Relaxed crystal structures

ZrAl2 (P63/mmc), relaxed in r2SCAN:
{"group": "P6_3/mmc", "cell": {"a": 5.282, "c": 8.729}, "sites": [["Zr", "4f", "1/3", "2/3", 0.0646], ["Al", "2a", 0, 0, 0], ["Al", "6h", 0.8292, 0.6584, 0.25]]}

Zr2Al3 (Fdd2), relaxed in r2SCAN:
{"group": "Fdd2", "cell": {"a": 9.589, "b": 13.945, "c": 5.568}, "sites": [["Zr", "16b", 0.1812, 0.0527, 0], ["Al", "16b", 0.181, 0.1343, 0.4923], ["Al", "8a", 0, 0, 0.6094]]}

Zr2MoAl3 (P63/mmc), relaxed in r2SCAN:
{"group": "P6_3/mmc", "cell": {"a": 5.319, "c": 8.789}, "sites": [["Zr", "4f", "1/3", "2/3", 0.0486], ["Mo", "2a", 0, 0, 0], ["Al", "6h", 0.8337, 0.6674, 0.25]]}

Zr2BeAl3 (P63/mmc), relaxed in r2SCAN:
{"group": "P6_3/mmc", "cell": {"a": 5.243, "c": 8.373}, "sites": [["Zr", "4f", "1/3", "2/3", 0.0669], ["Be", "2a", 0, 0, 0], ["Al", "6h", 0.8319, 0.6638, 0.25]]}

ZrAl2 (Fd-3m), relaxed in r2SCAN:
{"group": "Fd-3m", "origin": 2, "cell": {"a": 7.502}, "sites": [["Zr", "8a", 0.125, 0.125, 0.125], ["Al", "16d", 0.5, 0.5, 0.5]]}

ZrAl2 (P63/mmc), relaxed in PBE:
{"group": "P6_3/mmc", "cell": {"a": 5.297, "c": 8.763}, "sites": [["Zr", "4f", "1/3", "2/3", 0.0647], ["Al", "2a", 0, 0, 0], ["Al", "6h", 0.8291, 0.6582, 0.25]]}
